Relaxed structures from a DFT study of a regular O atom near the interface of amorphous Al2O3 on β-Ga2O3(-201)

They can include metastable forms and reference structures, such as a clean host or a free molecule. Learned potentials proposed many of the starting structures, and made any amorphous part.

A reaction's end (Al48Ga60HO162, charge +1), relaxed in r2SCAN:
271
Lattice="10.5862 0 0 0.3246 10.5813 0 0 0 25.3893" pbc="T T T"
Al 0.461 9.931 0.025
Ga 5.972 8.676 0.123
Ga 3.68 6.653 0.214
Ga 9.88 2.251 0.345
Ga 7.827 0.139 0.415
Ga 1.689 4.231 0.44
O 3.376 4.853 0.828
O 5.447 6.939 0.789
O 7.603 9.074 1.042
O 0.983 2.671 1.092
O 0.398 5.512 1.076
O 4.765 9.947 1.104
O 9.591 0.464 1.178
O 3.881 1.908 1.239
O 6.207 4.016 1.162
O 8.389 6.131 1.164
O 6.653 1.428 1.267
O 2.612 7.685 1.286
O 10.487 8.486 1.311
O 1.848 10.424 1.314
O 8.815 3.379 1.412
Ga 6.458 5.877 2.018
Ga 4.341 3.756 2.085
Ga 2.078 1.596 2.228
Ga 1.04 7.178 2.24
Ga 8.691 8.017 2.182
Ga 3.215 9.271 2.159
Ga 5.071 0.786 2.413
Ga 7.271 2.891 2.479
Ga 9.385 4.939 2.474
Ga 10.842 10.105 2.625
O 4.942 5.302 3.134
O 2.766 3.201 3.172
O 7.124 7.352 3.162
O 3.317 0.379 3.296
O 5.505 2.52 3.334
O 9.896 6.708 3.261
O 7.669 4.631 3.358
O 2.069 6.028 3.438
O 4.284 8.187 3.424
O 1.489 8.825 3.407
O 0.631 1.066 3.494
O 9.262 9.437 3.463
O 6.452 10.253 3.518
O 8.323 1.762 3.607
O 10.518 3.926 3.582
Ga 3.785 6.491 3.948
Ga 5.988 8.529 4.007
Ga 10.011 2.256 4.146
Ga 1.66 4.351 4.067
Ga 7.795 0.095 4.15
Ga 3.188 0.523 5.146
Ga 9.754 6.879 5.126
Ga 5.374 2.649 5.186
Ga 7.56 4.764 5.2
Ga 1.382 8.952 5.24
O 4.885 0.964 5.724
O 9.259 5.211 5.743
O 7.067 3.084 5.762
O 0.842 7.284 5.758
O 3.061 9.438 5.762
O 4.22 3.841 5.942
O 1.487 4.489 5.94
O 3.668 6.607 5.866
O 5.864 8.708 5.899
O 7.686 0.254 5.997
O 2.06 1.714 5.969
O 9.868 2.38 6
O 6.414 5.957 5.953
O 8.613 8.049 5.962
O 10.796 10.158 5.994
Ga 4.848 5.383 6.931
Ga 4.103 8.35 6.929
Ga 0.502 1.133 6.98
Ga 8.105 2.018 7.005
Ga 2.675 3.253 6.968
Ga 10.29 4.141 6.98
Ga 1.899 6.231 6.951
Ga 7.053 7.487 6.952
Ga 9.234 9.585 6.982
Ga 6.252 10.482 6.959
O 9.309 0.761 8.016
O 6.545 1.438 8.009
O 0.912 2.9 7.996
O 8.737 3.56 8.015
O 3.101 5.026 7.987
O 0.348 5.659 8.024
O 5.285 7.127 7.976
O 2.536 7.771 7.962
O 7.46 9.229 7.992
O 4.72 9.887 7.984
O 1.534 0.071 8.226
O 3.712 2.2 8.213
O 5.88 4.328 8.212
O 8.074 6.434 8.243
O 10.258 8.534 8.255
Ga 3.238 0.508 8.741
Ga 1.39 8.959 8.748
Ga 5.399 2.647 8.768
Ga 7.574 4.751 8.768
Ga 9.775 6.85 8.795
Ga 0.772 3.052 9.846
Ga 2.96 5.164 9.847
Ga 5.168 7.256 9.83
Ga 7.333 9.375 9.834
Ga 9.191 0.891 9.863
O 0.293 1.364 10.419
O 2.469 3.485 10.411
O 4.652 5.6 10.438
O 6.854 7.706 10.453
O 9.01 9.795 10.481
O 5.854 -0.001 10.603
O 3.11 0.651 10.611
O 8.031 2.109 10.61
O 5.281 2.787 10.64
O 10.201 4.256 10.631
O 7.466 4.878 10.648
O 3.999 8.448 10.592
O 1.264 9.09 10.622
O 1.802 6.353 10.667
O 9.624 7.027 10.694
Ga 1.356 0.297 11.624
Ga 6.464 1.553 11.613
Ga 3.52 2.422 11.647
Ga 8.662 3.633 11.635
Ga 7.858 6.558 11.625
Ga 2.476 7.875 11.643
Ga 10.161 8.745 11.618
Ga 4.615 10.003 11.589
Ga 5.673 4.525 11.697
Ga 0.251 5.765 11.698
O 1.989 1.811 12.641
O 10.701 10.283 12.623
O 4.734 1.18 12.701
O 6.932 3.309 12.716
O 4.119 3.956 12.667
O 6.316 6.07 12.678
O 2.864 9.612 12.655
O 7.522 0.484 12.8
O 9.714 2.586 12.826
O 9.112 5.453 12.775
O 0.636 7.547 12.802
O 8.437 8.178 12.816
O 5.634 8.915 12.794
O 1.291 4.685 12.859
O 3.448 6.85 12.944
Ga 9.225 0.906 13.349
Ga 0.824 3.001 13.394
Ga 7.212 9.506 13.433
Ga 2.962 5.15 13.462
Ga 5.151 7.266 13.453
H 8.606 7.723 13.67
Al 2.804 9.744 14.431
Al 4.66 1.238 14.51
Al 6.891 3.387 14.518
Al 9.18 5.453 14.606
Al 0.604 7.633 14.632
O 4.464 10.169 14.924
O 6.3 1.766 14.981
O 1.304 0.262 15.131
O 8.557 3.857 15.064
O 0.217 5.961 15.117
O 9.09 0.977 15.179
O 0.744 2.926 15.22
O 5.684 4.55 15.183
O 8.056 6.707 15.222
O 2.194 8.245 15.165
O 2.898 5.068 15.269
O 5.369 7.395 15.288
O 7.254 9.529 15.254
O 3.53 2.331 15.353
O 9.995 8.753 15.382
Al 6.474 6.089 15.881
Al 1.866 1.729 16.015
Al 7.304 0.698 16.128
Al 4.081 3.918 16.099
Al 9.653 2.732 16.221
Al 5.566 9.07 16.175
Al 10.531 10.366 16.152
Al 1.377 5.153 16.459
Al 8.49 8.351 16.487
Al 2.359 8.318 16.982
O 5.648 0.148 17.061
O 0.116 1.381 17.115
O 7.979 2.258 17.057
O 10.482 4.178 17.188
O 8.728 10.195 17.229
O 6.991 5.262 17.339
O 1.512 6.789 17.335
O 6.769 8.094 17.327
O 3.968 9.059 17.252
O 2.662 4.169 17.427
O 1.052 9.471 17.436
O 2.611 1.041 17.545
O 5.118 3.548 17.655
O 9.326 7.198 17.696
Al 4.101 0.154 17.927
Al 6.988 3.407 18.088
Al 1.079 0.436 18.291
Al 8.233 5.942 18.363
Al 3.823 4.116 18.726
Al 0.346 7.414 18.701
Al 7.794 0.535 18.834
Al 10.22 4.094 18.925
O 8.465 4.248 18.983
Al 6.628 8.263 19.116
O 6.626 1.913 19.159
O 10.703 5.74 19.553
O 2.108 7.902 19.606
O 4.376 0.441 19.672
O 4.181 5.562 19.658
O 7.487 6.798 19.713
O 4.925 8.338 19.707
O 7.55 9.625 19.702
O 9.154 0.684 19.884
O 0.475 2.861 19.851
O 10.306 8.581 19.918
O 1.175 0.164 19.956
O 3.496 2.932 19.993
Al 3.611 7.173 20.118
Al 5.223 2.063 20.286
Al 1.949 3.059 20.82
Al 4.417 9.709 20.801
Al 10.535 1.268 20.908
Al 1.234 9.099 20.854
Al 9.062 9.596 20.872
O 5.82 3.715 20.968
Al 5.033 5.293 21.341
Al 0.33 5.811 21.308
Al 7.991 6.487 21.394
O 1.67 4.65 21.667
O 9.245 5.229 21.834
O 4.09 6.856 21.801
O 2.917 9.415 21.768
O 8.648 8.025 21.923
O 10.604 10.232 21.92
O 5.403 1.469 21.98
O 1.578 1.814 21.955
O 0.912 7.318 21.995
O 6.411 6.235 22.072
O 5.55 9.309 22.086
O 9.5 2.204 22.236
O 8.147 10.545 22.313
Al 6.165 0.062 22.751
Al 5.612 3.13 22.767
O 4.293 4.401 22.765
Al 5.487 7.635 22.829
Al 8.895 3.729 22.899
Al 9.262 0.641 23.217
Al 2.651 4.749 23.172
O 7.197 3.7 23.493
Al 3.105 9.401 23.561
Al 1.74 1.71 23.68
Al 0.982 7.362 23.731
Al 8.628 8.28 23.675
O 6.92 7.953 23.995
O 3.058 0.522 24.103
O 2.063 3.397 24.154
O 2.193 6.122 24.216
O 9.869 7.031 24.237
O 4.27 8.149 24.191
O 1.526 8.944 24.262
O 0.239 1.019 24.36
O 5.275 2.414 24.412
O 9.758 4.138 24.413
O 9.411 9.72 24.403
O 6.205 10.491 24.507
O 8.26 1.665 24.678
Al 4.492 0.967 25.145
Al 6.824 2.878 25.148
Al 9.584 5.651 25.297

A reaction's end (Al48Ga60HO162, charge +1), relaxed in r2SCAN:
271
Lattice="10.5862 0 0 0.3246 10.5813 0 0 0 25.3893" pbc="T T T"
Al 0.454 9.931 0.026
Ga 5.968 8.678 0.126
Ga 3.675 6.655 0.219
Ga 9.874 2.251 0.346
Ga 7.822 0.143 0.416
Ga 1.685 4.231 0.443
O 3.373 4.853 0.819
O 5.445 6.94 0.785
O 7.602 9.074 1.035
O 0.979 2.668 1.085
O 0.395 5.514 1.072
O 4.761 9.951 1.101
O 9.586 0.465 1.174
O 3.877 1.909 1.239
O 6.202 4.019 1.161
O 8.386 6.134 1.162
O 6.65 1.433 1.263
O 2.607 7.691 1.282
O 10.485 8.489 1.306
O 1.845 10.427 1.312
O 8.809 3.384 1.406
Ga 6.455 5.882 2.021
Ga 4.338 3.76 2.086
Ga 2.076 1.599 2.229
Ga 1.038 7.184 2.243
Ga 8.69 8.022 2.184
Ga 3.211 9.274 2.163
Ga 5.067 0.79 2.417
Ga 7.269 2.897 2.481
Ga 9.382 4.944 2.474
Ga 10.841 10.111 2.626
O 4.938 5.307 3.131
O 2.762 3.208 3.166
O 7.121 7.357 3.158
O 3.316 0.383 3.297
O 5.504 2.524 3.334
O 9.895 6.714 3.259
O 7.668 4.636 3.358
O 2.071 6.032 3.433
O 4.285 8.188 3.42
O 1.489 8.83 3.406
O 0.628 1.073 3.49
O 9.26 9.444 3.457
O 6.453 10.255 3.512
O 8.324 1.766 3.602
O 10.52 3.93 3.574
Ga 3.784 6.495 3.956
Ga 5.987 8.534 4.013
Ga 10.01 2.264 4.147
Ga 1.659 4.358 4.07
Ga 7.794 0.099 4.152
Ga 9.758 6.885 5.128
Ga 3.194 0.524 5.151
Ga 5.379 2.652 5.189
Ga 7.563 4.772 5.205
Ga 1.386 8.956 5.244
O 4.893 0.966 5.722
O 9.265 5.214 5.737
O 7.073 3.088 5.757
O 0.85 7.285 5.75
O 3.067 9.439 5.76
O 4.228 3.846 5.943
O 1.495 4.493 5.94
O 3.672 6.611 5.87
O 5.865 8.712 5.901
O 7.689 0.261 5.996
O 2.065 1.72 5.967
O 9.873 2.394 5.999
O 6.415 5.965 5.951
O 8.614 8.056 5.954
O 10.799 10.167 5.986
Ga 4.858 5.387 6.939
Ga 4.105 8.355 6.94
Ga 0.506 1.14 6.979
Ga 8.109 2.032 7.007
Ga 2.683 3.257 6.969
Ga 10.292 4.149 6.986
Ga 1.904 6.238 6.956
Ga 7.058 7.492 6.955
Ga 9.237 9.591 6.98
Ga 6.257 10.486 6.965
O 9.32 0.781 8.002
O 6.554 1.444 8.011
O 0.921 2.907 7.997
O 8.737 3.574 8.022
O 3.114 5.029 7.986
O 0.353 5.665 8.018
O 5.29 7.132 7.985
O 2.534 7.782 7.963
O 7.463 9.233 7.99
O 4.723 9.895 7.986
O 1.538 0.077 8.228
O 3.721 2.202 8.214
O 5.893 4.333 8.221
O 8.081 6.439 8.237
O 10.265 8.536 8.238
Ga 3.242 0.513 8.749
Ga 5.409 2.652 8.775
Ga 7.581 4.767 8.801
Ga 9.78 6.856 8.793
Ga 1.387 8.967 8.76
Ga 9.2 0.924 9.847
Ga 0.795 3.052 9.849
Ga 2.995 5.157 9.846
Ga 5.197 7.26 9.845
Ga 7.35 9.378 9.839
O 0.301 1.373 10.428
O 2.491 3.483 10.416
O 9.031 9.829 10.43
O 4.678 5.604 10.452
O 6.878 7.711 10.468
O 3.117 0.647 10.619
O 8.046 2.123 10.632
O 5.298 2.783 10.645
O 10.22 4.252 10.63
O 1.834 6.344 10.647
O 4.014 8.445 10.607
O 1.258 9.097 10.632
O 6.186 10.577 10.608
O 7.48 4.911 10.678
O 9.667 7.014 10.68
Ga 1.356 0.287 11.626
Ga 6.476 1.545 11.617
Ga 3.535 2.415 11.65
Ga 8.668 3.67 11.644
Ga 2.476 7.871 11.634
Ga 10.1 8.753 11.629
Ga 4.631 9.996 11.602
Ga 5.715 4.542 11.7
Ga 0.277 5.763 11.667
Ga 7.911 6.651 11.737
O 1.991 1.812 12.648
O 10.701 10.285 12.643
O 4.732 1.174 12.704
O 6.939 3.31 12.73
O 4.152 3.948 12.669
O 6.341 6.08 12.724
O 2.87 9.612 12.666
O 7.5 0.478 12.83
O 9.712 2.615 12.844
O 9.126 5.443 12.789
O 0.722 7.52 12.771
O 8.576 8.226 12.755
O 5.646 8.915 12.826
O 1.309 4.69 12.857
O 3.453 6.845 12.958
Ga 9.207 0.933 13.305
Ga 0.83 3.011 13.393
Ga 2.992 5.131 13.45
Ga 7.305 9.394 13.374
Ga 5.154 7.267 13.469
H 9.498 8.806 14.404
Al 2.802 9.746 14.434
Al 4.67 1.223 14.502
Al 6.884 3.382 14.522
Al 0.75 7.494 14.549
Al 9.133 5.497 14.609
O 4.457 10.164 14.941
O 6.301 1.76 14.994
O 1.292 0.252 15.143
O 8.537 3.874 15.096
O 0.206 5.928 15.121
O 9.083 0.947 15.155
O 0.742 2.925 15.228
O 5.666 4.53 15.201
O 2.218 8.234 15.18
O 10.024 8.708 15.227
O 7.281 9.474 15.239
O 3.53 2.314 15.348
O 2.886 5.053 15.265
O 8.02 6.693 15.341
O 5.337 7.375 15.316
Al 6.429 6.059 15.916
Al 1.873 1.727 16.006
Al 7.307 0.66 16.094
Al 4.07 3.898 16.098
Al 9.646 2.753 16.227
Al 5.537 9.056 16.166
Al 10.526 10.42 16.163
Al 1.367 5.122 16.463
Al 8.364 8.29 16.526
Al 2.348 8.306 17.005
O 5.659 0.124 17.055
O 0.102 1.387 17.123
O 7.982 2.205 17.083
O 10.473 4.172 17.2
O 8.762 10.132 17.178
O 1.484 6.777 17.326
O 3.949 9.061 17.265
O 2.649 4.153 17.428
O 6.933 5.241 17.39
O 6.711 8.086 17.362
O 1.007 9.461 17.394
O 2.6 1.029 17.54
O 5.093 3.509 17.657
O 9.299 7.194 17.697
Al 4.103 0.153 17.923
Al 6.967 3.387 18.094
Al 1.069 0.424 18.284
Al 8.207 5.923 18.376
Al 3.812 4.104 18.728
Al 0.321 7.399 18.703
Al 7.792 0.55 18.81
Al 10.211 4.085 18.935
O 8.456 4.23 18.982
Al 6.606 8.263 19.144
O 6.612 1.907 19.168
O 10.687 5.735 19.557
O 2.097 7.902 19.58
O 4.367 0.438 19.668
O 4.165 5.558 19.652
O 7.479 6.798 19.723
O 4.905 8.337 19.718
O 7.55 9.631 19.678
O 1.171 0.149 19.946
O 9.156 0.684 19.858
O 0.471 2.855 19.854
O 10.294 8.576 19.911
O 3.484 2.927 19.999
Al 3.594 7.168 20.118
Al 5.209 2.061 20.291
Al 1.94 3.056 20.828
Al 4.399 9.713 20.804
Al 10.528 1.264 20.903
Al 1.22 9.091 20.854
Al 9.05 9.6 20.863
O 5.808 3.714 20.966
Al 5.02 5.29 21.341
Al 0.317 5.808 21.313
Al 7.979 6.488 21.405
O 1.657 4.649 21.669
O 9.232 5.228 21.834
O 4.074 6.85 21.799
O 2.902 9.409 21.766
O 8.637 8.03 21.922
O 10.591 10.231 21.907
O 5.387 1.467 21.981
O 1.569 1.805 21.953
O 0.904 7.321 21.987
O 6.396 6.235 22.072
O 5.54 9.309 22.081
O 9.491 2.202 22.227
O 8.137 10.553 22.299
Al 6.156 0.061 22.749
Al 5.602 3.128 22.771
O 4.281 4.397 22.762
Al 5.473 7.636 22.831
Al 8.885 3.724 22.901
Al 9.251 0.642 23.214
Al 2.642 4.75 23.175
O 7.187 3.699 23.491
Al 3.095 9.401 23.563
Al 1.733 1.708 23.682
Al 0.974 7.363 23.728
Al 8.619 8.279 23.677
O 6.91 7.954 23.991
O 3.052 0.521 24.1
O 2.055 3.396 24.151
O 2.184 6.125 24.211
O 9.861 7.029 24.23
O 4.259 8.149 24.187
O 1.515 8.945 24.257
O 0.23 1.018 24.354
O 5.267 2.412 24.413
O 9.752 4.138 24.407
O 9.403 9.721 24.395
O 6.2 10.491 24.503
O 8.255 1.666 24.672
Al 4.486 0.964 25.148
Al 6.816 2.877 25.153
Al 9.579 5.649 25.297

A reaction's end (Al48Ga60HO162, charge +1), relaxed in r2SCAN:
271
Lattice="10.5862 0 0 0.3246 10.5813 0 0 0 25.3893" pbc="T T T"
Al 0.461 9.929 0.026
Ga 5.972 8.676 0.125
Ga 3.679 6.654 0.213
Ga 9.879 2.252 0.345
Ga 7.83 0.139 0.419
Ga 1.69 4.23 0.44
O 3.377 4.852 0.823
O 5.448 6.939 0.79
O 7.605 9.073 1.041
O 0.984 2.668 1.09
O 0.398 5.511 1.075
O 4.765 9.946 1.105
O 9.592 0.464 1.179
O 3.881 1.905 1.238
O 6.207 4.014 1.159
O 8.39 6.131 1.164
O 6.653 1.427 1.266
O 2.614 7.685 1.288
O 10.489 8.487 1.312
O 1.85 10.424 1.315
O 8.818 3.38 1.415
Ga 6.46 5.879 2.019
Ga 4.343 3.757 2.083
Ga 2.081 1.596 2.227
Ga 1.042 7.179 2.241
Ga 8.694 8.019 2.184
Ga 3.217 9.271 2.163
Ga 5.074 0.787 2.413
Ga 7.273 2.893 2.478
Ga 9.387 4.941 2.475
Ga 10.846 10.107 2.627
O 4.943 5.304 3.133
O 2.769 3.203 3.169
O 7.127 7.354 3.162
O 3.321 0.38 3.297
O 5.507 2.522 3.333
O 9.9 6.711 3.261
O 7.67 4.635 3.357
O 2.073 6.031 3.438
O 4.289 8.189 3.428
O 1.493 8.828 3.409
O 0.634 1.069 3.494
O 9.265 9.44 3.463
O 6.456 10.255 3.517
O 8.325 1.764 3.606
O 10.523 3.929 3.579
Ga 3.788 6.493 3.951
Ga 5.994 8.531 4.013
Ga 10.013 2.26 4.143
Ga 1.664 4.353 4.066
Ga 7.799 0.097 4.152
Ga 3.202 0.523 5.147
Ga 9.761 6.885 5.126
Ga 5.38 2.652 5.186
Ga 7.562 4.774 5.2
Ga 1.389 8.956 5.244
O 4.897 0.967 5.728
O 9.264 5.215 5.737
O 7.073 3.091 5.758
O 0.849 7.288 5.758
O 3.068 9.442 5.767
O 4.229 3.848 5.94
O 1.497 4.489 5.937
O 6.415 5.968 5.948
O 3.669 6.615 5.87
O 5.877 8.715 5.904
O 7.695 0.26 5.999
O 2.072 1.712 5.973
O 9.875 2.389 5.998
O 8.621 8.056 5.962
O 10.805 10.163 5.997
Ga 4.857 5.389 6.935
Ga 4.107 8.352 6.936
Ga 0.511 1.137 6.98
Ga 8.111 2.032 7.001
Ga 2.685 3.259 6.964
Ga 10.295 4.144 6.975
Ga 1.909 6.238 6.951
Ga 7.061 7.494 6.956
Ga 9.241 9.59 6.985
Ga 6.269 10.485 6.968
O 9.322 0.779 8.008
O 6.557 1.448 8.011
O 0.921 2.899 7.993
O 8.74 3.571 8.019
O 3.111 5.034 7.986
O 0.363 5.655 8.012
O 5.287 7.134 7.977
O 2.534 7.784 7.978
O 7.483 9.24 8.007
O 4.734 9.887 7.982
O 1.539 0.078 8.246
O 3.723 2.206 8.209
O 5.89 4.336 8.215
O 8.086 6.435 8.225
O 10.266 8.54 8.257
Ga 3.257 0.51 8.723
Ga 5.409 2.656 8.769
Ga 7.58 4.766 8.785
Ga 9.787 6.845 8.773
Ga 1.386 8.968 8.777
Ga 9.194 0.932 9.846
Ga 0.792 3.058 9.839
Ga 2.978 5.181 9.846
Ga 5.178 7.274 9.835
Ga 7.382 9.373 9.862
O 0.296 1.375 10.435
O 2.486 3.497 10.403
O 4.665 5.615 10.442
O 6.868 7.703 10.435
O 9.066 9.843 10.493
O 3.149 0.646 10.596
O 8.036 2.122 10.63
O 5.289 2.791 10.641
O 10.212 4.25 10.61
O 4.001 8.457 10.616
O 6.201 10.58 10.594
O 7.463 4.908 10.661
O 1.822 6.371 10.668
O 9.675 6.99 10.653
O 1.23 9.141 10.668
Ga 1.444 0.317 11.531
Ga 6.463 1.546 11.618
Ga 3.544 2.444 11.646
Ga 8.652 3.686 11.627
Ga 10.088 8.675 11.638
Ga 4.67 9.988 11.609
Ga 5.696 4.546 11.694
Ga 0.26 5.752 11.664
Ga 7.883 6.638 11.709
Ga 2.467 7.885 11.674
O 1.99 1.826 12.602
O 4.724 1.173 12.693
O 6.924 3.298 12.728
O 4.133 3.972 12.664
O 6.33 6.067 12.71
O 8.54 8.185 12.668
O 2.865 9.623 12.667
O 7.486 0.445 12.814
O 9.707 2.629 12.807
O 1.3 4.698 12.844
O 9.119 5.43 12.758
O 0.685 7.596 12.808
O 5.686 8.91 12.827
O 10.733 10.393 12.783
O 3.461 6.861 12.962
Ga 9.082 1.044 13.377
Ga 0.829 3.015 13.368
Ga 7.366 9.346 13.426
Ga 2.97 5.16 13.461
Ga 5.168 7.269 13.469
H 0.669 10.338 13.63
Al 2.856 9.673 14.45
Al 4.66 1.212 14.498
Al 6.859 3.391 14.53
Al 9.125 5.486 14.585
Al 0.568 7.619 14.637
O 4.484 10.142 14.935
O 1.289 0.205 15.025
O 6.285 1.759 14.985
O 8.528 3.865 15.058
O 10.762 5.953 15.111
O 9.052 0.976 15.196
O 0.71 2.878 15.187
O 5.641 4.53 15.207
O 2.178 8.209 15.182
O 3.502 2.295 15.328
O 2.858 5.031 15.262
O 7.995 6.665 15.308
O 5.328 7.371 15.313
O 7.266 9.482 15.262
O 9.974 8.742 15.405
Al 6.413 6.059 15.93
Al 1.827 1.669 15.956
Al 7.268 0.682 16.138
Al 4.038 3.878 16.103
Al 9.625 2.732 16.212
Al 5.565 9.044 16.176
Al 10.395 10.324 16.261
Al 8.436 8.245 16.416
Al 1.352 5.145 16.456
Al 2.333 8.299 17.002
O 5.642 0.127 17.061
O 0.102 1.349 17.089
O 7.956 2.259 17.057
O 10.476 4.15 17.178
O 8.714 10.203 17.245
O 1.476 6.774 17.338
O 6.741 8.069 17.34
O 3.946 9.047 17.252
O 2.644 4.173 17.433
O 6.915 5.236 17.398
O 1.027 9.463 17.44
O 2.592 1.012 17.497
O 5.081 3.491 17.657
O 9.295 7.167 17.698
Al 4.086 0.14 17.915
Al 6.96 3.391 18.095
Al 1.077 0.431 18.282
Al 8.197 5.921 18.374
Al 3.808 4.106 18.726
Al 0.309 7.392 18.698
Al 7.78 0.526 18.847
Al 10.212 4.082 18.918
O 8.458 4.232 18.979
Al 6.62 8.254 19.122
O 6.614 1.898 19.168
O 10.696 5.724 19.555
O 2.103 7.897 19.593
O 4.353 0.434 19.66
O 4.174 5.553 19.655
O 7.476 6.789 19.727
O 4.916 8.332 19.707
O 7.539 9.616 19.712
O 0.467 2.849 19.846
O 1.169 0.158 19.947
O 9.147 0.675 19.886
O 10.294 8.568 19.916
O 3.48 2.923 19.996
Al 3.603 7.165 20.114
Al 5.203 2.055 20.283
Al 1.935 3.052 20.821
Al 1.228 9.088 20.845
Al 4.407 9.703 20.797
Al 10.529 1.258 20.907
Al 9.055 9.586 20.876
O 5.808 3.707 20.962
Al 5.026 5.287 21.34
Al 0.321 5.802 21.308
Al 7.982 6.481 21.405
O 1.66 4.641 21.669
O 9.237 5.222 21.838
O 4.082 6.849 21.797
O 2.908 9.408 21.763
O 8.643 8.019 21.928
O 10.599 10.222 21.916
O 5.39 1.46 21.975
O 1.568 1.805 21.954
O 0.906 7.31 21.99
O 6.402 6.226 22.081
O 5.539 9.304 22.084
O 9.495 2.196 22.235
O 8.141 10.54 22.315
Al 6.157 0.055 22.749
Al 5.604 3.122 22.763
O 4.285 4.393 22.762
Al 5.478 7.629 22.83
Al 8.889 3.72 22.9
Al 9.257 0.635 23.217
Al 2.645 4.744 23.171
O 7.19 3.691 23.489
Al 3.099 9.395 23.557
Al 1.736 1.705 23.679
Al 0.977 7.358 23.728
Al 8.623 8.277 23.68
O 6.914 7.951 23.995
O 3.053 0.516 24.1
O 2.059 3.391 24.153
O 2.187 6.118 24.214
O 9.865 7.027 24.237
O 4.262 8.142 24.189
O 1.521 8.939 24.26
O 0.235 1.015 24.359
O 5.269 2.407 24.409
O 9.753 4.132 24.413
O 9.409 9.717 24.404
O 6.198 10.487 24.505
O 8.258 1.663 24.679
Al 4.486 0.96 25.144
Al 6.817 2.872 25.146
Al 9.583 5.646 25.298
